Relaxed structures from a DFT study of the gas-phase oxidative addition MoCp(CO)(NO) + HI → MoHCpI(CO)(NO)

They can include metastable forms and fragments. Learned potentials proposed many of the starting structures.

A free molecule (6 C, 6 H, 1 I, 1 Mo, 1 N and 2 O atoms, singlet), relaxed in ωB97X-D3(BJ):
17
pbc="F F F"
Mo 0.677 -0.228 0.151
C -1.107 1.232 0.707
H -0.985 1.99 1.478
C -0.847 1.407 -0.674
H -0.523 2.328 -1.156
C -1.09 0.156 -1.319
H -1.008 -0.039 -2.387
C -1.504 -0.783 -0.33
H -1.772 -1.823 -0.511
C -1.506 -0.119 0.931
H -1.773 -0.557 1.891
C 2.538 0.345 -0.51
O 3.555 0.627 -0.929
H 1.132 -0.685 -1.4
I 1.83 0.961 2.342
N 1.12 -1.857 0.686
O 1.262 -2.956 1.029

The reactants' complex (6 C, 6 H, 1 I, 1 Mo, 1 N and 2 O atoms, singlet), relaxed in ωB97X-D3(BJ):
17
pbc="F F F"
Mo -0.285 -0.439 0.436
C 0.049 1.895 0.217
H -0.448 2.638 0.838
C -0.383 1.439 -1.061
H -1.305 1.739 -1.562
C 0.56 0.512 -1.563
H 0.512 0.004 -2.525
C 1.6 0.371 -0.582
H 2.503 -0.229 -0.685
C 1.281 1.233 0.508
H 1.88 1.369 1.408
C 0.082 -2.303 -0.077
O 0.36 -3.377 -0.387
N -0.192 -0.865 2.154
O -0.048 -1.09 3.298
I -2.956 -0.759 0.198
H -3.211 -2.139 -0.617
